Relaxed structures: Zn0.0625Cd0.9375Se/Zn0.25Mg0.75Se on InP(001)

Each layer is strained to the substrate's lattice, and an alloy is one quasirandom cell.

A superlattice of the two layers (Cd22Mg17Se48Zn9), relaxed in r2SCAN:
96
Lattice="8.3226 0 0 0 8.3226 0 0 0 36.6086" pbc="T T T"
Cd 4.139 4.165 0.722
Cd 0.033 4.163 0.756
Zn 0.041 8.316 0.779
Cd 4.148 8.318 0.769
Se 6.361 8.32 2.227
Se 6.234 4.161 2.324
Se 1.985 8.319 2.283
Se 2.099 4.162 2.379
Cd 2.074 2.052 3.945
Cd 6.261 2.052 3.908
Cd 2.075 6.267 3.949
Cd 6.261 6.268 3.91
Se 4.178 2.072 5.538
Se 4.179 6.248 5.541
Se 8.317 2.079 5.558
Se 8.317 6.241 5.561
Cd 0 0 7.173
Cd 4.168 -0.001 7.17
Cd 0 4.16 7.177
Cd 4.168 4.159 7.174
Se 2.082 -0.001 8.782
Se 6.246 -0.001 8.788
Se 2.076 4.161 8.804
Se 6.253 4.16 8.809
Cd 2.054 2.067 10.419
Cd 6.274 2.067 10.421
Cd 2.053 6.255 10.419
Cd 6.274 6.255 10.421
Se 4.164 2.092 11.992
Se 4.164 6.231 11.992
Se 0.001 1.974 12.092
Se 0.001 6.349 12.092
Cd 4.168 0 13.592
Zn 8.319 0.001 13.574
Cd 4.168 4.161 13.62
Cd 8.318 4.161 13.581
Se 1.965 0.002 15.052
Se 6.361 0.001 15.073
Se 2.067 4.162 15.203
Se 6.258 4.162 15.224
Cd 2.041 2.03 16.747
Cd 2.038 6.295 16.746
Cd 6.284 2.03 16.775
Cd 6.286 6.295 16.776
Se 4.148 2.064 18.335
Se 4.147 6.262 18.33
Se 0.017 2.017 18.445
Se 0.018 6.323 18.444
Mg 0.02 4.172 19.846
Mg 4.13 4.166 19.798
Mg 4.138 8.321 19.823
Zn 0.025 0.013 19.876
Se 6.286 8.317 21.229
Se 2.031 0 21.33
Se 6.223 4.172 21.257
Se 2.086 4.168 21.363
Zn 2.058 2.074 22.72
Mg 6.242 2.079 22.703
Mg 6.243 6.249 22.732
Zn 2.058 6.254 22.731
Se 0.045 2.083 24.139
Se 4.097 2.076 24.121
Se 0.055 6.241 24.171
Se 4.087 6.248 24.153
Mg 0.033 0.016 25.644
Mg 4.117 0.016 25.637
Mg 0.032 4.146 25.648
Mg 4.111 4.146 25.641
Se 6.237 4.162 27.094
Se 6.234 8.321 27.081
Se 2.077 0.053 27.179
Se 2.068 4.1 27.196
Zn 2.063 2.064 28.613
Mg 6.237 2.071 28.584
Mg 2.074 6.248 28.613
Mg 6.245 6.25 28.592
Se 0.051 2.033 30.046
Se 4.094 2.092 30.018
Se 4.158 6.225 30.072
Se 0.002 6.294 30.1
Zn 0.031 0.019 31.49
Mg 4.126 0.011 31.505
Mg 0.031 4.153 31.52
Mg 4.12 4.147 31.561
Se 6.304 0.017 32.861
Se 2.011 0.003 32.985
Se 6.26 4.148 32.965
Se 2.049 4.158 33.092
Zn 2.037 2.044 34.414
Mg 6.29 2.047 34.403
Zn 2.039 6.278 34.408
Mg 6.291 6.278 34.374
Se 4.108 2.061 35.741
Se 4.115 6.261 35.728
Se 0.063 1.962 35.892
Se 0.058 6.357 35.879
